Relaxed structures: P-3m1 MgCl2(0001) on Pnma CuSbS2(001)

2 cells of MgCl2(0001) on 1 of CuSbS2(001), with [11-20] along [010]; the film is strained by +4.3% and −3.5% in the plane and +0.0% along its normal. The learned potential PET-MAD placed the film on the substrate, for up to three pairs of terminations. DFT then relaxed up to 6 Å on each side of the interface, with the rest of the substrate held and the rest of the film rigid, and the same atoms of each slab alone.

The interface (16 Cl, 8 Cu, 8 Mg, 16 S and 8 Sb atoms), relaxed in r2SCAN+rVV10:
56
Lattice="3.7688 0 0 0 6.0424 0 0 0 64" pbc="T T F"
Sb 0.948 4.495 6.946
S 0.947 0.781 7.325
Cu 2.834 1.495 8.393
S 2.831 3.757 8.523
S 2.822 0.765 10.559
Cu 2.826 4.528 10.658
S 0.942 3.774 11.716
Sb 0.942 1.37 12.201
Sb 2.827 4.672 14.034
S 2.827 2.269 14.518
Cu 0.942 1.515 15.601
S 0.942 5.284 15.688
S 0.942 2.263 17.754
Cu 0.942 4.536 17.841
S 2.827 5.29 18.924
Sb 2.827 1.651 19.408
Sb 0.942 4.391 21.241
S 0.942 0.752 21.726
Cu 2.827 1.506 22.809
S 2.827 3.78 22.895
S 2.827 0.758 24.962
Cu 2.827 4.527 25.048
S 0.942 3.774 26.132
Sb 0.942 1.37 26.616
Sb 2.827 4.672 28.449
S 2.827 2.269 28.933
Cu 0.942 1.514 30.025
S 0.942 5.284 30.101
S 0.937 2.333 32.137
Cu 0.939 4.591 32.276
S 2.823 5.284 33.344
Sb 2.821 1.58 33.698
Cl 0.904 0.804 36.906
Cl 2.787 3.822 36.913
Mg 2.787 1.802 38.288
Mg 0.902 4.808 38.269
Cl 2.787 5.807 39.639
Cl 0.902 2.784 39.651
Cl 0.903 0.648 42.723
Cl 2.788 3.669 42.723
Mg 2.788 1.642 44.086
Mg 0.904 4.664 44.086
Cl 0.904 2.638 45.449
Cl 2.788 5.659 45.449
Cl 0.903 0.648 48.567
Cl 2.788 3.669 48.567
Mg 2.788 1.642 49.931
Mg 0.904 4.664 49.931
Cl 0.904 2.638 51.293
Cl 2.788 5.659 51.293
Cl 0.898 0.519 54.368
Cl 2.783 3.54 54.368
Mg 2.781 1.506 55.729
Mg 0.897 4.527 55.729
Cl 0.898 2.498 57.1
Cl 2.782 5.519 57.1

The strained slab of P-3m1 MgCl2(0001) alone (16 Cl and 8 Mg atoms), relaxed in r2SCAN+rVV10:
24
Lattice="3.7688 0 0 0 6.0424 0 0 0 33.6" pbc="T T F"
Cl 0.9 0.814 6.704
Cl 2.785 3.835 6.705
Mg 2.785 1.806 8.077
Mg 0.901 4.827 8.077
Cl 0.9 2.792 9.439
Cl 2.786 5.814 9.439
Cl 0.904 0.649 12.519
Cl 2.789 3.671 12.519
Mg 2.789 1.644 13.883
Mg 0.905 4.665 13.883
Cl 0.904 2.639 15.245
Cl 2.789 5.66 15.245
Cl 0.904 0.649 18.364
Cl 2.789 3.671 18.364
Mg 2.789 1.644 19.727
Mg 0.905 4.665 19.727
Cl 0.904 2.639 21.09
Cl 2.789 5.66 21.09
Cl 0.899 0.52 24.164
Cl 2.784 3.542 24.164
Mg 2.782 1.508 25.525
Mg 0.898 4.529 25.525
Cl 0.899 2.5 26.896
Cl 2.783 5.521 26.896

The interface (16 Cl, 8 Cu, 8 Mg, 16 S and 8 Sb atoms), relaxed in r2SCAN+rVV10:
56
Lattice="3.7688 0 0 0 6.0424 0 0 0 64" pbc="T T F"
S 0.941 2.344 7.03
Cu 0.945 4.447 7.696
S 2.829 5.472 8.122
Sb 2.827 1.808 8.672
Sb 0.94 4.441 10.655
S 0.942 0.787 11.115
Cu 2.827 1.506 12.181
S 2.827 3.78 12.267
S 2.827 0.758 14.333
Cu 2.827 4.527 14.42
S 0.942 3.774 15.503
Sb 0.942 1.37 15.987
Sb 2.827 4.672 17.82
S 2.827 2.269 18.305
Cu 0.942 1.515 19.388
S 0.942 5.284 19.474
S 0.942 2.263 21.541
Cu 0.942 4.536 21.627
S 2.827 5.29 22.711
Sb 2.827 1.651 23.195
Sb 0.942 4.391 25.028
S 0.942 0.752 25.512
Cu 2.827 1.506 26.596
S 2.827 3.78 26.682
S 2.827 0.758 28.749
Cu 2.827 4.527 28.835
S 0.942 3.812 29.926
Sb 0.942 1.424 30.378
Sb 2.828 4.795 32.339
S 2.828 2.417 32.904
Cu 0.943 1.447 33.437
S 0.944 5.345 33.963
Cl 0.949 2.962 36.757
Cl 2.833 6.018 36.8
Mg 2.833 3.967 38.126
Mg 0.949 0.954 38.165
Cl 2.833 1.952 39.52
Cl 0.948 4.95 39.505
Cl 0.953 1.149 42.602
Cl 2.837 4.17 42.602
Mg 2.837 2.143 43.966
Mg 0.953 5.165 43.966
Cl 2.837 0.117 45.328
Cl 0.953 3.139 45.328
Cl 0.953 1.149 48.447
Cl 2.837 4.17 48.447
Mg 2.837 2.143 49.81
Mg 0.953 5.165 49.81
Cl 2.837 0.117 51.173
Cl 0.953 3.139 51.173
Cl 0.947 1.02 54.247
Cl 2.832 4.041 54.247
Mg 2.83 2.007 55.608
Mg 0.946 5.028 55.608
Cl 0.947 2.999 56.979
Cl 2.832 6.02 56.979
